Relaxed structures from a DFT study of an adlayer of BH on Ru(10-15)

They can include metastable forms and reference structures, such as a clean host or a free molecule. Learned potentials proposed many of the starting structures, and made any amorphous part.

A slab (B12H12Ru80), relaxed in rev-vdW-DF2 with the first 40 atoms held:
104
Lattice="12.5651 0 0 -1.1695 10.7792 0 0 0 25" pbc="T T F"
Ru 6.883 0.747 6
Ru 6.591 3.442 6
Ru 6.299 6.136 6
Ru 6.006 8.831 6
Ru 0.308 0.034 6.134
Ru 0.016 2.728 6.134
Ru -0.276 5.423 6.134
Ru -0.569 8.118 6.134
Ru 4.544 1.856 6.803
Ru 4.252 4.551 6.803
Ru 3.96 7.246 6.803
Ru 3.667 9.941 6.803
Ru 10.535 1.143 6.937
Ru 10.242 3.838 6.937
Ru 9.95 6.533 6.937
Ru 9.657 9.227 6.937
Ru 2.498 0.271 7.607
Ru 2.205 2.966 7.607
Ru 1.913 5.661 7.607
Ru 1.621 8.355 7.607
Ru 8.196 2.252 7.741
Ru 7.903 4.947 7.741
Ru 7.611 7.642 7.741
Ru 7.318 10.337 7.741
Ru 0.159 1.381 8.411
Ru -0.134 4.075 8.411
Ru -0.426 6.77 8.411
Ru -0.718 9.465 8.411
Ru 6.149 0.667 8.544
Ru 5.857 3.362 8.544
Ru 5.564 6.057 8.544
Ru 5.272 8.752 8.544
Ru 10.385 2.49 9.214
Ru 10.092 5.185 9.214
Ru 9.8 7.88 9.214
Ru 9.508 10.574 9.214
Ru 3.81 1.777 9.348
Ru 3.518 4.471 9.348
Ru 3.225 7.166 9.348
Ru 2.933 9.861 9.348
Ru 8.301 0.901 9.977
Ru 8.021 3.607 9.975
Ru 7.706 6.302 9.997
Ru 7.425 8.978 9.995
Ru 1.755 0.186 10.139
Ru 1.174 5.579 10.146
Ru 1.469 2.879 10.165
Ru 0.883 8.285 10.171
Ru 6.026 2.024 10.833
Ru 11.671 3.998 10.943
Ru 5.737 4.728 10.86
Ru 11.375 6.686 10.949
Ru 5.429 7.41 10.877
Ru 5.132 10.081 10.89
Ru 11.992 1.299 10.966
Ru 11.091 9.381 10.951
Ru 3.982 0.45 11.553
Ru 3.61 3.122 11.627
Ru 3.358 5.799 11.649
Ru 8.75 10.509 11.634
Ru 9.635 2.409 11.658
Ru 9.327 5.104 11.656
Ru 9.043 7.804 11.674
Ru 3.025 8.534 11.665
Ru 1.571 1.51 12.429
Ru 1.247 4.158 12.435
Ru 0.932 6.93 12.426
Ru 7.37 3.496 12.547
Ru 0.682 9.598 12.453
Ru 7.627 0.848 12.558
Ru 6.808 8.962 12.671
Ru 7.122 6.226 12.821
Ru 11.707 2.631 13.134
Ru 11.38 5.324 13.158
Ru 11.128 8.025 13.151
Ru 10.79 10.718 13.158
Ru 5.334 1.971 13.251
Ru 5.1 4.519 13.339
B 9.448 6.46 13.326
B 9.149 9.221 13.309
B 10.001 1.095 13.351
B 9.726 3.772 13.363
Ru 4.646 7.351 13.423
Ru 4.313 10.153 13.384
B 3.222 0.283 13.495
B 2.994 4.65 13.617
B 2.692 6.411 13.639
B 2.385 9.363 13.773
H 2.587 1.203 14.124
H 1.921 3.959 14.064
H 1.511 6.773 14.113
H 8.108 9.221 14.079
H 9.066 0.992 14.194
H 8.827 3.66 14.23
H 8.434 6.299 14.153
B 6.471 7.682 14.421
B 5.741 5.968 14.724
B 3.819 5.707 14.752
H 2.259 8.644 14.844
B 3.652 8.693 14.804
H 6.979 8.004 15.459
H 6.184 5.72 15.813
H 3.645 5.661 15.941
H 3.893 8.848 15.972

A slab (B12H12Ru80), relaxed in rev-vdW-DF2 with the first 40 atoms held:
104
Lattice="12.5651 0 0 -1.1695 10.7792 0 0 0 25" pbc="T T F"
Ru 6.883 0.747 6
Ru 6.591 3.442 6
Ru 6.299 6.136 6
Ru 6.006 8.831 6
Ru 0.308 0.034 6.134
Ru 0.016 2.728 6.134
Ru -0.276 5.423 6.134
Ru -0.569 8.118 6.134
Ru 4.544 1.856 6.803
Ru 4.252 4.551 6.803
Ru 3.96 7.246 6.803
Ru 3.667 9.941 6.803
Ru 10.535 1.143 6.937
Ru 10.242 3.838 6.937
Ru 9.95 6.533 6.937
Ru 9.657 9.227 6.937
Ru 2.498 0.271 7.607
Ru 2.205 2.966 7.607
Ru 1.913 5.661 7.607
Ru 1.621 8.355 7.607
Ru 8.196 2.252 7.741
Ru 7.903 4.947 7.741
Ru 7.611 7.642 7.741
Ru 7.318 10.337 7.741
Ru 0.159 1.381 8.411
Ru -0.134 4.075 8.411
Ru -0.426 6.77 8.411
Ru -0.718 9.465 8.411
Ru 6.149 0.667 8.544
Ru 5.857 3.362 8.544
Ru 5.564 6.057 8.544
Ru 5.272 8.752 8.544
Ru 10.385 2.49 9.214
Ru 10.092 5.185 9.214
Ru 9.8 7.88 9.214
Ru 9.508 10.574 9.214
Ru 3.81 1.777 9.348
Ru 3.518 4.471 9.348
Ru 3.225 7.166 9.348
Ru 2.933 9.861 9.348
Ru 8.308 0.896 9.982
Ru 8.03 3.601 9.975
Ru 7.715 6.299 9.995
Ru 7.426 8.985 9.982
Ru 1.745 0.183 10.14
Ru 1.17 5.579 10.145
Ru 1.469 2.876 10.17
Ru 0.878 8.282 10.17
Ru 6.019 2.03 10.83
Ru 5.726 4.72 10.848
Ru 11.672 3.997 10.945
Ru 5.425 7.413 10.903
Ru 5.129 10.095 10.864
Ru 11.983 1.294 10.967
Ru 11.377 6.685 10.953
Ru 11.093 9.38 10.954
Ru 3.963 0.465 11.524
Ru 3.62 3.129 11.631
Ru 3.35 5.799 11.645
Ru 3.019 8.527 11.637
Ru 9.634 2.397 11.677
Ru 9.329 5.104 11.661
Ru 9.035 7.801 11.667
Ru 8.741 10.505 11.665
Ru 1.559 1.503 12.435
Ru 1.256 4.16 12.436
Ru 0.937 6.93 12.432
Ru 7.613 0.869 12.534
Ru 0.701 9.606 12.454
Ru 7.364 3.495 12.555
Ru 7.059 6.214 12.608
Ru 6.764 8.949 12.682
Ru 11.717 2.636 13.132
Ru 11.115 8.024 13.148
Ru 11.377 5.319 13.154
Ru 10.805 10.701 13.156
Ru 5.335 1.945 13.25
B 9.105 9.181 13.321
B 10.031 1.088 13.403
B 9.707 3.774 13.361
Ru 5.127 4.536 13.358
B 9.42 6.471 13.358
Ru 4.363 10.117 13.385
B 3.246 0.3 13.487
Ru 4.684 7.334 13.454
B 3.012 4.64 13.604
B 2.709 6.422 13.644
B 2.435 9.381 13.764
H 2.599 1.205 14.123
H 1.928 3.962 14.059
H 1.529 6.786 14.118
H 8.069 9.075 14.106
H 8.793 3.668 14.221
H 8.495 6.371 14.21
H 9.282 1.015 14.377
B 5.628 8.885 14.619
B 3.819 5.687 14.762
B 5.658 6.027 14.756
H 2.27 8.661 14.814
B 3.685 8.719 14.881
H 6.173 8.98 15.682
H 6.293 6.031 15.772
H 3.649 5.635 15.954
H 3.701 8.692 16.084

A slab (B12H12Ru80), relaxed in rev-vdW-DF2 with the first 40 atoms held:
104
Lattice="12.5651 0 0 -1.1695 10.7792 0 0 0 25" pbc="T T F"
Ru 6.883 0.747 6
Ru 6.591 3.442 6
Ru 6.299 6.136 6
Ru 6.006 8.831 6
Ru 0.308 0.034 6.134
Ru 0.016 2.728 6.134
Ru -0.276 5.423 6.134
Ru -0.569 8.118 6.134
Ru 4.544 1.856 6.803
Ru 4.252 4.551 6.803
Ru 3.96 7.246 6.803
Ru 3.667 9.941 6.803
Ru 10.535 1.143 6.937
Ru 10.242 3.838 6.937
Ru 9.95 6.533 6.937
Ru 9.657 9.227 6.937
Ru 2.498 0.271 7.607
Ru 2.205 2.966 7.607
Ru 1.913 5.661 7.607
Ru 1.621 8.355 7.607
Ru 8.196 2.252 7.741
Ru 7.903 4.947 7.741
Ru 7.611 7.642 7.741
Ru 7.318 10.337 7.741
Ru 0.159 1.381 8.411
Ru -0.134 4.075 8.411
Ru -0.426 6.77 8.411
Ru -0.718 9.465 8.411
Ru 6.149 0.667 8.544
Ru 5.857 3.362 8.544
Ru 5.564 6.057 8.544
Ru 5.272 8.752 8.544
Ru 10.385 2.49 9.214
Ru 10.092 5.185 9.214
Ru 9.8 7.88 9.214
Ru 9.508 10.574 9.214
Ru 3.81 1.777 9.348
Ru 3.518 4.471 9.348
Ru 3.225 7.166 9.348
Ru 2.933 9.861 9.348
Ru 8.317 0.898 9.986
Ru 8.028 3.605 9.98
Ru 7.72 6.305 10.002
Ru 7.432 8.982 9.994
Ru 1.757 0.186 10.134
Ru 1.175 5.577 10.14
Ru 1.474 2.881 10.159
Ru 0.885 8.287 10.163
Ru 6.026 2.025 10.821
Ru 11.67 3.997 10.94
Ru 5.74 4.732 10.855
Ru 11.375 6.687 10.947
Ru 5.428 7.411 10.861
Ru 11.088 9.378 10.94
Ru 5.121 10.085 10.853
Ru 11.99 1.302 10.956
Ru 3.981 0.454 11.548
Ru 3.621 3.13 11.627
Ru 3.361 5.799 11.641
Ru 9.632 2.401 11.706
Ru 9.33 5.096 11.675
Ru 9.043 7.823 11.711
Ru 3.028 8.534 11.656
Ru 8.736 10.494 11.722
Ru 1.591 1.515 12.413
Ru 1.263 4.165 12.43
Ru 0.954 6.929 12.41
Ru 0.69 9.598 12.448
Ru 7.598 0.842 12.535
Ru 7.343 3.485 12.532
Ru 6.739 8.958 12.592
Ru 7.13 6.245 12.821
Ru 11.751 2.634 13.117
Ru 11.408 5.334 13.148
Ru 11.178 8.013 13.131
Ru 10.873 10.732 13.12
Ru 5.334 1.968 13.239
Ru 5.114 4.535 13.341
B 9.455 6.46 13.323
B 10.037 1.096 13.42
B 9.769 3.774 13.406
Ru 4.639 7.345 13.41
B 9.225 9.218 13.424
Ru 4.326 10.138 13.361
B 3.233 0.283 13.494
B 3.008 4.642 13.62
B 2.692 6.398 13.636
B 2.392 9.362 13.767
H 2.607 1.206 14.122
H 1.935 3.946 14.06
H 1.513 6.77 14.103
H 8.442 6.3 14.155
H 9.071 3.703 14.411
B 6.484 7.721 14.373
H 9.44 1.043 14.483
H 8.842 9.186 14.571
B 5.757 6.012 14.723
B 3.826 5.709 14.754
H 2.265 8.646 14.839
B 3.657 8.691 14.798
H 7.007 8.124 15.373
H 6.198 5.78 15.816
H 3.651 5.673 15.944
H 3.901 8.844 15.965

A slab (B12H12Ru80), relaxed in rev-vdW-DF2 with the first 40 atoms held:
104
Lattice="12.5651 0 0 -1.1695 10.7792 0 0 0 25" pbc="T T F"
Ru 6.883 0.747 6
Ru 6.591 3.442 6
Ru 6.299 6.136 6
Ru 6.006 8.831 6
Ru 0.308 0.034 6.134
Ru 0.016 2.728 6.134
Ru -0.276 5.423 6.134
Ru -0.569 8.118 6.134
Ru 4.544 1.856 6.803
Ru 4.252 4.551 6.803
Ru 3.96 7.246 6.803
Ru 3.667 9.941 6.803
Ru 10.535 1.143 6.937
Ru 10.242 3.838 6.937
Ru 9.95 6.533 6.937
Ru 9.657 9.227 6.937
Ru 2.498 0.271 7.607
Ru 2.205 2.966 7.607
Ru 1.913 5.661 7.607
Ru 1.621 8.355 7.607
Ru 8.196 2.252 7.741
Ru 7.903 4.947 7.741
Ru 7.611 7.642 7.741
Ru 7.318 10.337 7.741
Ru 0.159 1.381 8.411
Ru -0.134 4.075 8.411
Ru -0.426 6.77 8.411
Ru -0.718 9.465 8.411
Ru 6.149 0.667 8.544
Ru 5.857 3.362 8.544
Ru 5.564 6.057 8.544
Ru 5.272 8.752 8.544
Ru 10.385 2.49 9.214
Ru 10.092 5.185 9.214
Ru 9.8 7.88 9.214
Ru 9.508 10.574 9.214
Ru 3.81 1.777 9.348
Ru 3.518 4.471 9.348
Ru 3.225 7.166 9.348
Ru 2.933 9.861 9.348
Ru 8.306 0.898 9.99
Ru 8.005 3.603 10.002
Ru 7.716 6.277 10
Ru 7.426 8.983 9.99
Ru 1.473 2.88 10.148
Ru 0.871 8.27 10.14
Ru 1.757 0.201 10.155
Ru 1.179 5.587 10.156
Ru 5.124 10.094 10.836
Ru 6.02 2.031 10.859
Ru 11.678 3.993 10.95
Ru 5.728 4.713 10.872
Ru 5.438 7.385 10.874
Ru 11.093 9.385 10.937
Ru 12 1.303 10.965
Ru 11.403 6.69 10.972
Ru 3.911 0.42 11.596
Ru 3.659 3.112 11.606
Ru 3.346 5.83 11.613
Ru 3.029 8.508 11.573
Ru 9.632 2.382 11.678
Ru 9.343 5.102 11.675
Ru 9.033 7.815 11.678
Ru 8.743 10.486 11.709
Ru 1.576 1.539 12.428
Ru 1.291 4.258 12.441
Ru 0.974 6.935 12.401
Ru 0.716 9.614 12.427
Ru 7.594 0.812 12.531
Ru 6.737 8.917 12.541
Ru 7.434 3.458 12.826
Ru 7.103 6.266 12.823
Ru 11.748 2.639 13.137
Ru 11.158 8.024 13.136
Ru 10.898 10.727 13.115
Ru 11.44 5.335 13.153
Ru 4.37 10.005 13.24
Ru 5.296 1.886 13.281
B 9.798 3.753 13.308
B 9.478 6.51 13.309
Ru 4.633 7.417 13.346
B 10.096 1.072 13.421
B 9.206 9.196 13.416
Ru 4.946 4.577 13.509
B 2.947 3.345 13.642
B 2.864 5.145 13.669
B 2.485 8.813 13.658
B 2.288 10.633 13.685
H 8.785 3.527 14.114
H 8.451 6.502 14.12
H 9.477 1.027 14.472
B 6.882 4.817 14.492
H 8.564 9.104 14.452
H 2.711 2.612 14.578
B 6.199 3.152 14.647
H 3.208 0.436 14.717
H 2.531 5.845 14.696
B 5.863 6.361 14.658
H 2.26 8.176 14.669
B 3.92 5.913 14.856
H 7.509 4.854 15.518
H 6.3 2.687 15.755
H 6.134 6.75 15.76
H 3.876 6.016 16.05

A slab (B16H16Ru80), relaxed in rev-vdW-DF2 with the first 40 atoms held:
112
Lattice="12.5651 0 0 -1.1695 10.7792 0 0 0 25" pbc="T T F"
Ru 6.883 0.747 6
Ru 6.591 3.442 6
Ru 6.299 6.136 6
Ru 6.006 8.831 6
Ru 0.308 0.034 6.134
Ru 0.016 2.728 6.134
Ru -0.276 5.423 6.134
Ru -0.569 8.118 6.134
Ru 4.544 1.856 6.803
Ru 4.252 4.551 6.803
Ru 3.96 7.246 6.803
Ru 3.667 9.941 6.803
Ru 10.535 1.143 6.937
Ru 10.242 3.838 6.937
Ru 9.95 6.533 6.937
Ru 9.657 9.227 6.937
Ru 2.498 0.271 7.607
Ru 2.205 2.966 7.607
Ru 1.913 5.661 7.607
Ru 1.621 8.355 7.607
Ru 8.196 2.252 7.741
Ru 7.903 4.947 7.741
Ru 7.611 7.642 7.741
Ru 7.318 10.337 7.741
Ru 0.159 1.381 8.411
Ru -0.134 4.075 8.411
Ru -0.426 6.77 8.411
Ru -0.718 9.465 8.411
Ru 6.149 0.667 8.544
Ru 5.857 3.362 8.544
Ru 5.564 6.057 8.544
Ru 5.272 8.752 8.544
Ru 10.385 2.49 9.214
Ru 10.092 5.185 9.214
Ru 9.8 7.88 9.214
Ru 9.508 10.574 9.214
Ru 3.81 1.777 9.348
Ru 3.518 4.471 9.348
Ru 3.225 7.166 9.348
Ru 2.933 9.861 9.348
Ru 8.3 0.901 9.984
Ru 8.001 3.583 9.969
Ru 7.729 6.285 9.964
Ru 7.424 8.989 9.972
Ru 1.76 0.188 10.136
Ru 1.463 2.894 10.147
Ru 1.169 5.586 10.167
Ru 0.894 8.268 10.156
Ru 5.418 7.395 10.846
Ru 5.144 10.109 10.817
Ru 11.944 1.276 10.897
Ru 6.047 2.013 10.87
Ru 11.663 3.987 10.903
Ru 5.739 4.699 10.872
Ru 11.374 6.706 10.923
Ru 11.098 9.383 10.939
Ru 3.895 0.453 11.638
Ru 9.331 5.089 11.638
Ru 9.626 2.404 11.65
Ru 3.631 3.137 11.685
Ru 3.325 5.824 11.689
Ru 9.041 7.804 11.658
Ru 3.07 8.502 11.656
Ru 8.763 10.478 11.669
Ru 1.552 1.512 12.427
Ru 0.667 9.646 12.411
Ru 1.268 4.235 12.463
Ru 0.967 6.902 12.522
Ru 7.103 6.227 12.566
Ru 6.763 8.885 12.56
Ru 7.401 3.527 12.705
Ru 7.815 0.823 12.893
Ru 11.717 2.638 13.246
Ru 11.388 5.32 13.232
Ru 11.101 8.046 13.197
Ru 10.866 10.711 13.192
B 10.094 1.089 13.299
B 9.39 6.479 13.315
Ru 4.833 7.299 13.345
Ru 4.476 10.075 13.322
B 3.308 1.726 13.402
Ru 5.41 1.918 13.402
B 9.726 3.787 13.382
B 3.059 4.464 13.407
Ru 5.151 4.673 13.407
B 9.14 9.153 13.385
B 2.717 7.556 13.59
B 2.465 9.318 13.644
H 8.66 3.677 14.136
H 8.407 6.368 14.133
H 1.649 6.857 14.105
H 1.309 9.755 14.091
H 9.054 1.027 14.165
B 0.625 1.429 14.303
B 0.227 4.137 14.418
B -0.195 6.788 14.368
B 6.275 9.903 14.392
H 3.899 1.764 14.547
B 6.336 3.399 14.619
H 3.617 4.573 14.56
H 8.9 9.115 14.573
B 6.607 0.761 14.719
B 3.602 8.545 14.669
B 10.981 3.902 14.797
H 6.781 9.56 15.422
H 0.916 1.288 15.462
H 0.767 4.215 15.488
H 0.054 7.028 15.521
H 6.69 3.507 15.761
H 3.794 8.421 15.849
H 6.809 0.92 15.89
H 10.633 3.865 15.941

A slab (B16H16Ru80), relaxed in rev-vdW-DF2 with the first 40 atoms held:
112
Lattice="12.5651 0 0 -1.1695 10.7792 0 0 0 25" pbc="T T F"
Ru 6.883 0.747 6
Ru 6.591 3.442 6
Ru 6.299 6.136 6
Ru 6.006 8.831 6
Ru 0.308 0.034 6.134
Ru 0.016 2.728 6.134
Ru -0.276 5.423 6.134
Ru -0.569 8.118 6.134
Ru 4.544 1.856 6.803
Ru 4.252 4.551 6.803
Ru 3.96 7.246 6.803
Ru 3.667 9.941 6.803
Ru 10.535 1.143 6.937
Ru 10.242 3.838 6.937
Ru 9.95 6.533 6.937
Ru 9.657 9.227 6.937
Ru 2.498 0.271 7.607
Ru 2.205 2.966 7.607
Ru 1.913 5.661 7.607
Ru 1.621 8.355 7.607
Ru 8.196 2.252 7.741
Ru 7.903 4.947 7.741
Ru 7.611 7.642 7.741
Ru 7.318 10.337 7.741
Ru 0.159 1.381 8.411
Ru -0.134 4.075 8.411
Ru -0.426 6.77 8.411
Ru -0.718 9.465 8.411
Ru 6.149 0.667 8.544
Ru 5.857 3.362 8.544
Ru 5.564 6.057 8.544
Ru 5.272 8.752 8.544
Ru 10.385 2.49 9.214
Ru 10.092 5.185 9.214
Ru 9.8 7.88 9.214
Ru 9.508 10.574 9.214
Ru 3.81 1.777 9.348
Ru 3.518 4.471 9.348
Ru 3.225 7.166 9.348
Ru 2.933 9.861 9.348
Ru 8.305 0.895 9.974
Ru 8.014 3.605 9.99
Ru 7.708 6.306 9.986
Ru 7.433 8.982 9.982
Ru 1.753 0.192 10.167
Ru 1.464 2.871 10.16
Ru 1.168 5.602 10.172
Ru 0.865 8.268 10.165
Ru 6 2.015 10.845
Ru 5.735 4.732 10.842
Ru 11.999 1.311 10.916
Ru 11.665 3.991 10.911
Ru 11.406 6.695 10.918
Ru 5.443 7.402 10.852
Ru 11.104 9.386 10.927
Ru 5.154 10.088 10.861
Ru 3.929 0.448 11.646
Ru 3.614 3.095 11.629
Ru 3.324 5.806 11.623
Ru 3.041 8.495 11.602
Ru 9.616 2.394 11.678
Ru 9.31 5.111 11.688
Ru 9.058 7.802 11.682
Ru 8.76 10.516 11.674
Ru 1.249 4.234 12.429
Ru 7.589 0.851 12.549
Ru 1.62 1.538 12.466
Ru 7.295 3.484 12.532
Ru 1.017 6.934 12.481
Ru 0.762 9.614 12.553
Ru 6.824 8.946 12.699
Ru 7.138 6.272 12.91
Ru 11.701 2.666 13.235
Ru 11.413 5.292 13.235
Ru 5.323 1.914 13.273
Ru 5.069 4.63 13.306
Ru 4.684 7.362 13.303
Ru 11.13 8.027 13.306
Ru 4.388 10.014 13.262
Ru 10.853 10.738 13.297
B 10.012 1.095 13.426
B 9.732 3.772 13.351
B 3.073 4.37 13.391
B 9.444 6.468 13.396
B 9.143 9.22 13.368
B 2.541 8.812 13.669
B 2.335 10.667 13.72
H 1.999 4.311 14.122
H 8.42 6.285 14.222
H 8.125 9.175 14.152
H 9.138 1.015 14.308
B 0.571 1.504 14.354
B -0.06 6.738 14.392
B -0.327 9.518 14.444
B 6.401 7.806 14.453
H 9.286 3.725 14.558
B 5.815 6.104 14.637
H 3.371 0.525 14.749
H 2.61 8.1 14.667
B 11.349 1.321 14.821
B 10.737 3.886 14.757
B 10.719 6.535 14.807
B 10.381 9.324 14.806
H 1.212 1.579 15.37
H 0.605 6.81 15.392
H 6.831 8.116 15.534
H 0.148 9.57 15.545
H 5.826 5.686 15.77
H 10.72 3.886 15.949
H 10.356 6.518 15.946
H 10.023 9.284 15.944
H 11.018 1.256 15.966

A slab (B16H16Ru80), relaxed in rev-vdW-DF2 with the first 40 atoms held:
112
Lattice="12.5651 0 0 -1.1695 10.7792 0 0 0 25" pbc="T T F"
Ru 6.883 0.747 6
Ru 6.591 3.442 6
Ru 6.299 6.136 6
Ru 6.006 8.831 6
Ru 0.308 0.034 6.134
Ru 0.016 2.728 6.134
Ru -0.276 5.423 6.134
Ru -0.569 8.118 6.134
Ru 4.544 1.856 6.803
Ru 4.252 4.551 6.803
Ru 3.96 7.246 6.803
Ru 3.667 9.941 6.803
Ru 10.535 1.143 6.937
Ru 10.242 3.838 6.937
Ru 9.95 6.533 6.937
Ru 9.657 9.227 6.937
Ru 2.498 0.271 7.607
Ru 2.205 2.966 7.607
Ru 1.913 5.661 7.607
Ru 1.621 8.355 7.607
Ru 8.196 2.252 7.741
Ru 7.903 4.947 7.741
Ru 7.611 7.642 7.741
Ru 7.318 10.337 7.741
Ru 0.159 1.381 8.411
Ru -0.134 4.075 8.411
Ru -0.426 6.77 8.411
Ru -0.718 9.465 8.411
Ru 6.149 0.667 8.544
Ru 5.857 3.362 8.544
Ru 5.564 6.057 8.544
Ru 5.272 8.752 8.544
Ru 10.385 2.49 9.214
Ru 10.092 5.185 9.214
Ru 9.8 7.88 9.214
Ru 9.508 10.574 9.214
Ru 3.81 1.777 9.348
Ru 3.518 4.471 9.348
Ru 3.225 7.166 9.348
Ru 2.933 9.861 9.348
Ru 8.306 0.893 9.973
Ru 8.013 3.6 9.977
Ru 7.708 6.298 9.988
Ru 7.43 8.987 9.976
Ru 1.756 0.195 10.166
Ru 1.467 2.877 10.177
Ru 1.167 5.592 10.187
Ru 0.866 8.269 10.164
Ru 5.435 7.403 10.833
Ru 5.138 10.099 10.839
Ru 12.006 1.309 10.937
Ru 6.005 2.019 10.867
Ru 11.667 3.987 10.902
Ru 5.753 4.719 10.868
Ru 11.411 6.696 10.935
Ru 11.1 9.385 10.932
Ru 3.929 0.461 11.646
Ru 9.619 2.386 11.642
Ru 3.645 3.101 11.624
Ru 3.331 5.805 11.617
Ru 3.029 8.5 11.602
Ru 9.315 5.111 11.651
Ru 9.051 7.809 11.68
Ru 8.744 10.498 11.689
Ru 1.622 1.526 12.476
Ru 1.27 4.239 12.536
Ru 1.019 6.939 12.479
Ru 0.761 9.617 12.528
Ru 7.598 0.826 12.552
Ru 7.364 3.476 12.561
Ru 6.739 8.922 12.601
Ru 7.14 6.292 12.812
Ru 11.679 2.638 13.232
Ru 11.392 5.311 13.225
Ru 5.324 1.903 13.293
B 9.66 3.758 13.323
Ru 4.664 7.393 13.275
Ru 11.149 8.031 13.296
Ru 4.378 10.026 13.253
Ru 10.859 10.728 13.294
B 10.001 1.107 13.422
B 3.135 4.306 13.381
Ru 5.086 4.6 13.375
B 9.451 6.444 13.393
B 9.174 9.198 13.372
B 2.528 8.843 13.681
B 2.31 10.695 13.71
H 2.007 4.312 14.126
H 8.707 3.643 14.161
H 8.42 6.28 14.184
H 9.077 1.002 14.262
B 0.52 1.492 14.386
B 0.068 4.104 14.443
B -0.106 6.724 14.42
B 6.472 7.758 14.412
B -0.32 9.515 14.429
B 5.803 6.158 14.522
H 8.757 9.157 14.581
H 3.342 0.559 14.736
H 2.545 8.15 14.688
B 11.284 1.296 14.817
B 10.657 6.547 14.801
B 10.19 9.297 14.796
H 5.592 5.156 15.261
H 1.171 1.579 15.391
H 0.583 6.786 15.401
H 6.988 8.149 15.429
H 0.13 9.566 15.537
H 0.469 4.138 15.571
H 10.326 6.509 15.95
H 10.955 1.262 15.965
H 10.12 9.283 15.988

A slab (B20H20Ru80), relaxed in rev-vdW-DF2 with the first 40 atoms held:
120
Lattice="12.5651 0 0 -1.1695 10.7792 0 0 0 25" pbc="T T F"
Ru 6.883 0.747 6
Ru 6.591 3.442 6
Ru 6.299 6.136 6
Ru 6.006 8.831 6
Ru 0.308 0.034 6.134
Ru 0.016 2.728 6.134
Ru -0.276 5.423 6.134
Ru -0.569 8.118 6.134
Ru 4.544 1.856 6.803
Ru 4.252 4.551 6.803
Ru 3.96 7.246 6.803
Ru 3.667 9.941 6.803
Ru 10.535 1.143 6.937
Ru 10.242 3.838 6.937
Ru 9.95 6.533 6.937
Ru 9.657 9.227 6.937
Ru 2.498 0.271 7.607
Ru 2.205 2.966 7.607
Ru 1.913 5.661 7.607
Ru 1.621 8.355 7.607
Ru 8.196 2.252 7.741
Ru 7.903 4.947 7.741
Ru 7.611 7.642 7.741
Ru 7.318 10.337 7.741
Ru 0.159 1.381 8.411
Ru -0.134 4.075 8.411
Ru -0.426 6.77 8.411
Ru -0.718 9.465 8.411
Ru 6.149 0.667 8.544
Ru 5.857 3.362 8.544
Ru 5.564 6.057 8.544
Ru 5.272 8.752 8.544
Ru 10.385 2.49 9.214
Ru 10.092 5.185 9.214
Ru 9.8 7.88 9.214
Ru 9.508 10.574 9.214
Ru 3.81 1.777 9.348
Ru 3.518 4.471 9.348
Ru 3.225 7.166 9.348
Ru 2.933 9.861 9.348
Ru 8.295 0.909 9.982
Ru 7.991 3.591 9.992
Ru 7.713 6.275 9.978
Ru 7.411 8.989 9.954
Ru 1.752 0.183 10.148
Ru 1.465 2.894 10.145
Ru 1.176 5.586 10.171
Ru 0.876 8.27 10.163
Ru 5.429 7.388 10.797
Ru 5.144 10.114 10.807
Ru 11.947 1.291 10.877
Ru 6.056 2.022 10.86
Ru 11.661 3.989 10.91
Ru 5.752 4.707 10.865
Ru 11.38 6.687 10.904
Ru 11.095 9.388 10.942
Ru 3.9 0.434 11.627
Ru 9.033 7.814 11.636
Ru 3.03 8.517 11.63
Ru 8.752 10.483 11.644
Ru 9.628 2.407 11.656
Ru 3.637 3.133 11.681
Ru 9.343 5.088 11.658
Ru 3.351 5.811 11.682
Ru 1.557 1.526 12.416
Ru 1.269 4.231 12.466
Ru 0.986 6.89 12.512
Ru 0.692 9.652 12.489
Ru 6.788 8.892 12.556
Ru 7.841 0.82 12.915
Ru 7.483 3.52 12.905
Ru 7.223 6.28 12.871
Ru 11.754 2.631 13.24
Ru 11.135 8.032 13.248
B 10.11 1.093 13.298
Ru 11.429 5.317 13.251
B 9.508 6.516 13.262
Ru 4.819 7.314 13.283
B 9.19 9.174 13.338
Ru 4.517 10.053 13.306
Ru 10.852 10.717 13.252
B 3.312 1.71 13.381
Ru 5.409 1.894 13.383
B 9.808 3.753 13.378
B 3.061 4.429 13.396
Ru 5.151 4.673 13.505
B 2.711 7.588 13.601
B 2.534 9.34 13.613
H 8.468 6.564 14.113
H 1.671 6.869 14.107
H 1.404 9.866 14.076
H 9.081 1.024 14.177
H 8.807 3.521 14.188
B 0.641 1.406 14.36
B 0.271 4.109 14.425
B 6.327 9.908 14.377
H 3.917 1.73 14.523
B 7.072 4.879 14.549
B -0.186 6.801 14.457
H 8.747 9.114 14.539
B -0.524 9.496 14.518
H 3.622 4.511 14.565
B 6.589 0.715 14.718
B 5.936 6.322 14.722
B 3.602 8.552 14.692
B 6.254 3.192 14.752
B 11.028 3.903 14.807
B 10.145 9.272 14.782
H 6.836 9.56 15.407
H 1.052 1.465 15.484
H 0.798 4.176 15.502
H 7.703 4.972 15.565
H 0.22 6.835 15.584
H 0.02 9.54 15.583
H 6.762 0.824 15.899
H 6.379 3.108 15.941
H 6 6.689 15.864
H 3.72 8.511 15.883
H 10.682 3.858 15.952
H 10.035 9.257 15.975
